Relaxed crystal structures

Cu2TaO3 (Cmcm), relaxed in r2SCAN:
{"group": "Cmcm", "cell": {"a": 3.87, "b": 26.177, "c": 3.057}, "sites": [["Cu", "4c", 0, 0.1851, 0.25], ["Cu", "4c", 0, 0.7399, 0.25], ["Ta", "4c", 0, 0.4026, 0.25], ["O", "4c", 0, 0.5535, 0.25], ["O", "4c", 0, 0.6537, 0.25], ["O", "4c", 0, 0.8914, 0.25]]}

Cu2TaO3 (P-31m), relaxed in r2SCAN:
{"group": "P-31m", "cell": {"a": 5.428, "c": 6.29}, "sites": [["Ta", "2c", "1/3", "2/3", 0], ["O", "6k", 0.4819, 0, 0.1937], ["Cu", "3g", 0.5, 0, 0.5], ["Cu", "1b", 0, 0, 0.5]]}

Cu2TaO3 (P2/c), relaxed in r2SCAN:
{"group": "P2/n", "cell": {"a": 3.819, "b": 63.521, "c": 3.855, "beta": 89.97}, "sites": [["Cu", "2a", 0, 0, 0], ["O", "2e", 0.25, 0.0194, 0.25], ["Ta", "2e", 0.25, 0.0495, 0.25], ["O", "2f", 0.25, 0.0499, 0.75], ["O", "2f", 0.75, 0.0577, 0.25], ["O", "2e", 0.25, 0.0843, 0.25], ["O", "2e", 0.75, 0.0921, 0.75], ["Ta", "2f", 0.75, 0.0925, 0.25], ["O", "2f", 0.75, 0.1226, 0.25], ["Cu", "4g", 0, 0.142, 0], ["O", "2f", 0.25, 0.1614, 0.75], ["Ta", "2f", 0.25, 0.1915, 0.75], ["O", "2e", 0.25, 0.192, 0.25], ["O", "2e", 0.75, 0.1998, 0.75], ["O", "2f", 0.25, 0.2263, 0.75], ["O", "2f", 0.75, 0.2341, 0.25], ["Ta", "2e", 0.75, 0.2346, 0.75], ["O", "2e", 0.75, 0.2646, 0.75], ["Cu", "4g", -0.0001, 0.284, 0.0001], ["O", "2e", 0.25, 0.3034, 0.25], ["Ta", "2e", 0.25, 0.3335, 0.25], ["O", "2f", 0.25, 0.334, 0.75], ["O", "2f", 0.75, 0.3417, 0.25], ["O", "2e", 0.25, 0.3683, 0.25], ["O", "2e", 0.75, 0.3766, 0.75], ["Ta", "2f", 0.75, 0.3767, 0.25], ["O", "2f", 0.75, 0.4068, 0.25], ["Cu", "2e", 0.25, 0.4254, 0.25], ["Cu", "2e", 0.75, 0.4251, 0.75], ["Cu", "2f", 0.75, 0.4508, 0.25], ["Cu", "2f", 0.25, 0.4504, 0.75], ["Cu", "2e", 0.25, 0.4753, 0.25], ["Cu", "2e", 0.75, 0.4753, 0.75], ["Cu", "2f", 0.75, 0.4999, 0.25]]}

Cu2TaO3 (P2/c), relaxed in r2SCAN:
{"group": "P2/n", "cell": {"a": 3.83, "b": 63.713, "c": 3.858, "beta": 90.09}, "sites": [["Cu", "2a", 0, 0, 0], ["O", "2e", 0.25, 0.0193, 0.25], ["Ta", "2e", 0.25, 0.0493, 0.25], ["O", "2f", 0.25, 0.0498, 0.75], ["O", "2f", 0.75, 0.0574, 0.25], ["O", "2e", 0.25, 0.0839, 0.25], ["O", "2e", 0.75, 0.0916, 0.75], ["Ta", "2f", 0.75, 0.0921, 0.25], ["O", "2f", 0.75, 0.122, 0.25], ["Cu", "4g", -0.0001, 0.1413, 0.0001], ["O", "2f", 0.25, 0.1606, 0.75], ["Ta", "2f", 0.25, 0.1906, 0.75], ["O", "2e", 0.25, 0.191, 0.25], ["O", "2e", 0.75, 0.1987, 0.75], ["O", "2f", 0.25, 0.2252, 0.75], ["O", "2f", 0.75, 0.2328, 0.25], ["Ta", "2e", 0.75, 0.2334, 0.75], ["O", "2e", 0.75, 0.2633, 0.75], ["Cu", "4g", -0.0004, 0.2827, -0.0003], ["O", "2e", 0.25, 0.3019, 0.25], ["Ta", "2e", 0.25, 0.332, 0.25], ["O", "2f", 0.25, 0.3322, 0.75], ["O", "2f", 0.75, 0.3399, 0.25], ["O", "2e", 0.25, 0.3665, 0.25], ["O", "2e", 0.75, 0.3741, 0.75], ["Ta", "2f", 0.75, 0.3748, 0.25], ["O", "2f", 0.75, 0.4045, 0.25], ["Cu", "4g", 0.5006, 0.4259, -0.0049], ["Cu", "4g", 0.0102, 0.4509, -0.0084], ["Cu", "4g", 0.505, 0.4754, 0.0043], ["Cu", "2c", 0, 0.5, 0]]}

Cu2TaO3 (P2), relaxed in r2SCAN:
{"group": "P2", "cell": {"a": 3.845, "b": 63.376, "c": 3.86, "beta": 89.86}, "sites": [["O", "1a", 0, 0, 0], ["Ta", "1a", 0, 0.0301, 0], ["O", "1b", 0, 0.0305, 0.5], ["O", "1c", 0.5, 0.0381, 0], ["O", "1a", 0, 0.0648, 0], ["O", "1d", 0.5, 0.0721, 0.5], ["Ta", "1c", 0.5, 0.0728, 0], ["O", "1c", 0.5, 0.1028, 0], ["Ta", "1c", 0.5, 0.1328, 0], ["O", "1d", 0.5, 0.1335, 0.5], ["O", "1a", 0, 0.1408, 0], ["O", "1c", 0.5, 0.1675, 0], ["O", "1b", 0, 0.1748, 0.5], ["Ta", "1a", 0, 0.1756, 0], ["O", "1a", 0, 0.2056, 0], ["Ta", "1a", 0, 0.2355, 0], ["O", "1b", 0, 0.2363, 0.5], ["O", "1c", 0.5, 0.2436, 0], ["O", "1a", 0, 0.2703, 0], ["O", "1d", 0.5, 0.2776, 0.5], ["Ta", "1c", 0.5, 0.2783, 0], ["O", "1c", 0.5, 0.3083, 0], ["Ta", "1c", 0.5, 0.3383, 0], ["O", "1d", 0.5, 0.339, 0.5], ["O", "1a", 0, 0.3463, 0], ["O", "1c", 0.5, 0.373, 0], ["O", "1b", 0, 0.3803, 0.5], ["Ta", "1a", 0, 0.3811, 0], ["O", "1a", 0, 0.4111, 0], ["Ta", "1a", 0, 0.441, 0], ["O", "1b", 0, 0.4418, 0.5], ["O", "1c", 0.5, 0.4491, 0], ["O", "1a", 0, 0.4758, 0], ["O", "1d", 0.5, 0.4831, 0.5], ["Ta", "1c", 0.5, 0.4838, 0], ["O", "1c", 0.5, 0.5138, 0], ["Ta", "1c", 0.5, 0.5438, 0], ["O", "1d", 0.5, 0.5445, 0.5], ["O", "1a", 0, 0.5518, 0], ["O", "1c", 0.5, 0.5785, 0], ["O", "1b", 0, 0.5861, 0.5], ["Ta", "1a", 0, 0.5865, 0], ["O", "1a", 0, 0.6166, 0], ["Cu", "2e", 0.2348, 0.6369, 0.2434], ["O", "1d", 0.5, 0.6553, 0.5], ["Cu", "2e", 0.2496, 0.6748, 0.7508], ["O", "1a", 0, 0.6944, 0], ["Cu", "2e", 0.2485, 0.714, 0.2485], ["O", "1d", 0.5, 0.7329, 0.5], ["Cu", "2e", 0.2335, 0.7532, 0.7665], ["Cu", "2e", 0.2465, 0.7786, 0.2461], ["Cu", "2e", 0.2526, 0.8032, 0.7473], ["Cu", "2e", 0.25, 0.8278, 0.25], ["Cu", "2e", 0.2474, 0.8524, 0.7528], ["Cu", "2e", 0.2535, 0.8769, 0.2539], ["Cu", "2e", 0.2665, 0.9024, 0.7335], ["O", "1a", 0, 0.9227, 0], ["Cu", "2e", 0.2513, 0.9416, 0.2509], ["O", "1d", 0.5, 0.9612, 0.5], ["Cu", "2e", 0.2351, 0.9797, 0.756]]}

Cu2TaO3 (P1), relaxed in r2SCAN:
{"group": "P1", "cell": {"a": 3.844, "b": 63.193, "c": 3.877, "alpha": 90.17, "beta": 89.85, "gamma": 90.01}, "sites": [["O", "1a", 0, 0, 0], ["Ta", "1a", -0.0025, 0.0301, 0.021], ["O", "1a", -0.0046, 0.0305, 0.5048], ["O", "1a", 0.497, 0.0382, -0.0014], ["O", "1a", -0.0027, 0.0649, -0.0051], ["O", "1a", 0.4973, 0.0722, 0.4889], ["Ta", "1a", 0.4974, 0.0729, -0.0315], ["O", "1a", 0.4975, 0.1029, -0.0048], ["Ta", "1a", 0.4969, 0.1329, 0.0224], ["O", "1a", 0.4962, 0.1336, 0.5014], ["O", "1a", -0.0032, 0.1409, -0.0049], ["O", "1a", 0.497, 0.1676, -0.0099], ["O", "1a", -0.003, 0.1749, 0.4837], ["Ta", "1a", -0.0029, 0.1756, -0.0372], ["O", "1a", -0.0028, 0.2056, -0.0099], ["Ta", "1a", -0.003, 0.2356, 0.0174], ["O", "1a", -0.0033, 0.2363, 0.4965], ["O", "1a", 0.497, 0.2436, -0.0098], ["O", "1a", -0.0029, 0.2704, -0.0147], ["O", "1a", 0.4973, 0.2777, 0.4789], ["Ta", "1a", 0.4972, 0.2784, -0.042], ["O", "1a", 0.4971, 0.3084, -0.0147], ["Ta", "1a", 0.4969, 0.3384, 0.0126], ["O", "1a", 0.4966, 0.3391, 0.4918], ["O", "1a", -0.0031, 0.3464, -0.0146], ["O", "1a", 0.497, 0.3731, -0.0195], ["O", "1a", -0.0029, 0.3804, 0.4741], ["Ta", "1a", -0.0029, 0.3811, -0.0468], ["O", "1a", -0.0029, 0.4111, -0.0195], ["Ta", "1a", -0.0032, 0.4411, 0.0078], ["O", "1a", -0.0035, 0.4418, 0.4869], ["O", "1a", 0.4968, 0.4491, -0.0195], ["O", "1a", -0.0031, 0.4759, -0.0245], ["O", "1a", 0.4969, 0.4832, 0.4691], ["Ta", "1a", 0.497, 0.4838, -0.0518], ["O", "1a", 0.4972, 0.5139, -0.0247], ["Ta", "1a", 0.4968, 0.5439, 0.0019], ["O", "1a", 0.4963, 0.5446, 0.4815], ["O", "1a", -0.0032, 0.5519, -0.0244], ["O", "1a", 0.4968, 0.5786, -0.0282], ["O", "1a", -0.0044, 0.5862, 0.4655], ["Ta", "1a", -0.0026, 0.5866, -0.0506], ["O", "1a", -0.0003, 0.6168, -0.0297], ["Cu", "1a", 0.2298, 0.637, 0.2196], ["Cu", "1a", 0.7607, 0.6372, 0.7335], ["O", "1a", 0.4917, 0.6555, 0.4794], ["Cu", "1a", 0.2406, 0.675, 0.7305], ["Cu", "1a", 0.7414, 0.675, 0.2288], ["O", "1a", -0.0093, 0.6946, -0.0198], ["Cu", "1a", 0.2389, 0.7142, 0.2297], ["Cu", "1a", 0.7421, 0.7142, 0.733], ["O", "1a", 0.4904, 0.733, 0.4825], ["Cu", "1a", 0.2241, 0.7533, 0.7507], ["Cu", "1a", 0.7571, 0.7533, 0.2163], ["Cu", "1a", 0.2373, 0.7787, 0.2306], ["Cu", "1a", 0.7441, 0.7787, 0.7385], ["Cu", "1a", 0.2433, 0.8033, 0.7328], ["Cu", "1a", 0.7382, 0.8033, 0.2385], ["Cu", "1a", 0.2409, 0.8278, 0.2368], ["Cu", "1a", 0.7409, 0.8278, 0.7368], ["Cu", "1a", 0.2384, 0.8524, 0.7408], ["Cu", "1a", 0.7435, 0.8524, 0.235], ["Cu", "1a", 0.2446, 0.8769, 0.243], ["Cu", "1a", 0.7375, 0.8769, 0.735], ["Cu", "1a", 0.2574, 0.9024, 0.7231], ["Cu", "1a", 0.7247, 0.9024, 0.2571], ["O", "1a", -0.0086, 0.9227, -0.0087], ["Cu", "1a", 0.2434, 0.9415, 0.2428], ["Cu", "1a", 0.7407, 0.9416, 0.741], ["O", "1a", 0.4928, 0.9612, 0.492], ["Cu", "1a", 0.2309, 0.9797, 0.7507], ["Cu", "1a", 0.7612, 0.9795, 0.2379]]}

Cu2TaO3 (P2/c), relaxed in r2SCAN:
{"group": "P2/c", "cell": {"a": 3.862, "b": 10.984, "c": 3.768, "beta": 91.3}, "sites": [["Ta", "2e", 0, 0.1271, 0.25], ["O", "2f", 0.5, 0.1255, 0.25], ["O", "2e", 0, 0.076, 0.75], ["O", "2e", 0, 0.3001, 0.25], ["Cu", "4g", 0.2723, 0.4257, 0.4738]]}

Cu2TaO3 (P2/c), relaxed in r2SCAN:
{"group": "P2/c", "cell": {"a": 21.754, "b": 4.649, "c": 5.699, "beta": 95.11}, "sites": [["Cu", "2e", 0, 0.0049, 0.25], ["Cu", "2f", 0.5, 0.6356, 0.25], ["Cu", "4g", 0.3784, 0.1526, 0.7795], ["Cu", "4g", 0.4202, 0.3547, 0.4235], ["Cu", "4g", 0.4602, 0.1267, 0.0899], ["Ta", "4g", 0.134, 0.2451, 0.0178], ["Ta", "4g", 0.2635, 0.2635, 0.3781], ["O", "4g", 0.0591, 0.0397, 0.0214], ["O", "4g", 0.1111, 0.4824, 0.7621], ["O", "4g", 0.1776, 0.039, 0.3273], ["O", "4g", 0.2208, 0.4569, 0.0765], ["O", "4g", 0.2911, 0.0225, 0.6438], ["O", "4g", 0.3344, 0.4791, 0.3729]]}
